Relaxed crystal structures

ZrTi5C3 (C2/m), relaxed in r2SCAN:
{"group": "C2/m", "cell": {"a": 9.764, "b": 7.067, "c": 8.028, "beta": 115.85}, "sites": [["Zr", "4i", 0.105, 0, 0.3057], ["Ti", "4g", 0, 0.3004, 0], ["Ti", "4i", 0.2354, 0, 0.0311], ["Ti", "4i", 0.431, 0, 0.6335], ["Ti", "8j", 0.1652, 0.2004, 0.6723], ["C", "2a", 0, 0, 0], ["C", "2c", 0, 0, 0.5], ["C", "4i", 0.3339, 0, 0.8338], ["C", "4i", 0.344, 0, 0.3319]]}

Nb3C2H (Immm), relaxed in r2SCAN:
{"group": "Immm", "cell": {"a": 3.132, "b": 9.374, "c": 4.472}, "sites": [["Nb", "2c", 0.5, 0.5, 0], ["Nb", "4h", 0, 0.3261, 0.5], ["C", "4g", 0, 0.332, 0], ["H", "2a", 0, 0, 0]]}

Mo3CH2 (Immm), relaxed in r2SCAN:
{"group": "Immm", "cell": {"a": 2.968, "b": 8.848, "c": 4.254}, "sites": [["Mo", "2c", 0.5, 0.5, 0], ["Mo", "4h", 0, 0.333, 0.5], ["H", "4g", 0, 0.3399, 0], ["C", "2a", 0, 0, 0]]}

Mo3C2H (Immm), relaxed in r2SCAN:
{"group": "Immm", "cell": {"a": 3.038, "b": 9.017, "c": 4.315}, "sites": [["Mo", "2c", 0.5, 0.5, 0], ["Mo", "4h", 0, 0.334, 0.5], ["C", "4g", 0, 0.3309, 0], ["H", "2a", 0, 0, 0]]}

Nb4Be2C5 (P-3m1), relaxed in r2SCAN:
{"group": "P-3m1", "cell": {"a": 3.149, "c": 12.933}, "sites": [["C", "1a", 0, 0, 0], ["Nb", "2d", "1/3", "2/3", 0.1038], ["C", "2d", "2/3", "1/3", 0.2007], ["Nb", "2c", 0, 0, 0.297], ["C", "2d", "1/3", "2/3", 0.4075], ["Be", "2d", "2/3", "1/3", 0.4495]]}

Mo2Be2C3 (R-3m), relaxed in r2SCAN:
{"group": "R-3m", "cell": {"a": 3.029, "c": 23.32}, "sites": [["C", "3a", 0, 0, 0], ["Mo", "6c", 0, 0, 0.3889], ["C", "6c", 0, 0, 0.2178], ["Be", "6c", 0, 0, 0.1379]]}

Nb2MoBe2C4 (R-3m), relaxed in r2SCAN:
{"group": "R-3m", "cell": {"a": 3.115, "c": 30.854}, "sites": [["Mo", "3a", 0, 0, 0], ["C", "6c", 0, 0, 0.293], ["Nb", "6c", 0, 0, 0.4148], ["C", "6c", 0, 0, 0.1277], ["Be", "6c", 0, 0, 0.1879]]}

NbMoCH (P4/mmm), relaxed in r2SCAN:
{"group": "P4/mmm", "cell": {"a": 3.081, "c": 4.298}, "sites": [["Nb", "1a", 0, 0, 0], ["C", "1c", 0.5, 0.5, 0], ["Mo", "1d", 0.5, 0.5, 0.5], ["H", "1b", 0, 0, 0.5]]}

NbMoCH (I-4m2), relaxed in r2SCAN:
{"group": "I-4m2", "cell": {"a": 4.37, "c": 8.472}, "sites": [["Mo", "4e", 0, 0, 0.248], ["Nb", "4f", 0, 0.5, 0], ["C", "2a", 0, 0, 0], ["H", "2b", 0, 0, 0.5], ["C", "2c", 0, 0.5, 0.25], ["H", "2d", 0, 0.5, 0.75]]}

Nb2B2C (R-3m), relaxed in r2SCAN:
{"group": "R-3m", "cell": {"a": 3.103, "c": 18.04}, "sites": [["C", "3a", 0, 0, 0], ["Nb", "6c", 0, 0, 0.4083], ["B", "6c", 0, 0, 0.1677]]}

Ta2B2C (R-3m), relaxed in r2SCAN:
{"group": "R-3m", "cell": {"a": 3.093, "c": 17.931}, "sites": [["C", "3a", 0, 0, 0], ["Ta", "6c", 0, 0, 0.4086], ["B", "6c", 0, 0, 0.1679]]}

V2B2C (R-3m), relaxed in PBEsol:
{"group": "R-3m", "cell": {"a": 2.947, "c": 16.222}, "sites": [["C", "3a", 0, 0, 0], ["V", "6c", 0, 0, 0.4039], ["B", "6c", 0, 0, 0.1676]]}

V2B2C (R-3m), relaxed in r2SCAN:
{"group": "R-3m", "cell": {"a": 2.955, "c": 16.486}, "sites": [["C", "3a", 0, 0, 0], ["V", "6c", 0, 0, 0.4036], ["B", "6c", 0, 0, 0.168]]}

NbVB2C (R3m), relaxed in PBEsol:
{"group": "R3m", "cell": {"a": 3.021, "c": 17.089}, "sites": [["C", "3a", 0, 0, 0], ["Nb", "3a", 0, 0, 0.4114], ["V", "3a", 0, 0, 0.5996], ["B", "3a", 0, 0, 0.1782], ["B", "3a", 0, 0, 0.8433]]}

NbVB2C (R3m), relaxed in r2SCAN:
{"group": "R3m", "cell": {"a": 3.037, "c": 17.301}, "sites": [["C", "3a", 0, 0, 0], ["Nb", "3a", 0, 0, 0.4103], ["V", "3a", 0, 0, 0.6001], ["B", "3a", 0, 0, 0.1776], ["B", "3a", 0, 0, 0.8423]]}

TiMoB2C (R3m), relaxed in PBEsol:
{"group": "R3m", "cell": {"a": 3.018, "c": 17.277}, "sites": [["C", "3a", 0, 0, 0], ["Ti", "3a", 0, 0, 0.4065], ["Mo", "3a", 0, 0, 0.5949], ["B", "3a", 0, 0, 0.1656], ["B", "3a", 0, 0, 0.8313]]}

TiNb2MoB4C2 (R3m), relaxed in PBEsol:
{"group": "R3m", "cell": {"a": 3.052, "c": 35.256}, "sites": [["C", "3a", 0, 0, 0], ["Ti", "3a", 0, 0, 0.7011], ["B", "3a", 0, 0, 0.0815], ["B", "3a", 0, 0, 0.413], ["Nb", "3a", 0, 0, 0.7952], ["C", "3a", 0, 0, 0.4997], ["Nb", "3a", 0, 0, 0.2044], ["B", "3a", 0, 0, 0.9186], ["B", "3a", 0, 0, 0.5844], ["Mo", "3a", 0, 0, 0.2986]]}

Nb4V2B6C3 (C2/m), relaxed in r2SCAN:
{"group": "C2/m", "cell": {"a": 5.296, "b": 9.158, "c": 6.168, "beta": 106.71}, "sites": [["V", "4i", 0.4115, 0, 0.2271], ["Nb", "8j", 0.4046, 0.3343, 0.2192], ["B", "4i", 0.1722, 0, 0.5041], ["B", "8j", 0.1658, 0.335, 0.5041], ["C", "2a", 0, 0, 0], ["C", "4g", 0, 0.3393, 0]]}

Nb6MoB8C3 (P-3m1), relaxed in r2SCAN:
{"group": "P-3m1", "cell": {"a": 3.096, "c": 21.248}, "sites": [["Mo", "1a", 0, 0, 0], ["B", "2d", "1/3", "2/3", 0.0762], ["B", "2d", "2/3", "1/3", 0.0756], ["Nb", "2c", 0, 0, 0.1529], ["C", "2d", "2/3", "1/3", 0.2159], ["Nb", "2d", "1/3", "2/3", 0.2803], ["B", "2c", 0, 0, 0.3576], ["B", "2d", "2/3", "1/3", 0.3587], ["Nb", "2d", "1/3", "2/3", 0.4361], ["C", "1b", 0, 0, 0.5]]}

Nb2B2C (R-3m), relaxed in r2SCAN:
{"group": "R-3m", "cell": {"a": 3.121, "c": 35.661}, "sites": [["Nb", "3a", 0, 0, 0], ["Nb", "3b", 0, 0, 0.5], ["Nb", "6c", 0, 0, 0.0933], ["B", "6c", 0, 0, 0.2868], ["B", "6c", 0, 0, 0.3795], ["C", "6c", 0, 0, 0.203]]}

Nb2B2C (P-3m1), relaxed in r2SCAN:
{"group": "P-3m1", "cell": {"a": 3.123, "c": 17.815}, "sites": [["B", "2d", "1/3", "2/3", -0.0007], ["Nb", "2c", 0, 0, 0.0922], ["B", "2d", "1/3", "2/3", 0.1855], ["B", "2d", "2/3", "1/3", 0.1851], ["Nb", "2c", 0, 0, 0.2781], ["C", "2d", "2/3", "1/3", 0.3526], ["Nb", "2d", "1/3", "2/3", 0.4284], ["C", "1b", 0, 0, 0.5]]}

Nb2B2C (P-6m2), relaxed in r2SCAN:
{"group": "P-6m2", "cell": {"a": 3.1, "c": 12.037}, "sites": [["Nb", "1a", 0, 0, 0], ["B", "2h", "1/3", "2/3", 0.1369], ["B", "2i", "2/3", "1/3", 0.1397], ["Nb", "2g", 0, 0, 0.2768], ["C", "2h", "1/3", "2/3", 0.3867], ["Nb", "1f", "2/3", "1/3", 0.5]]}
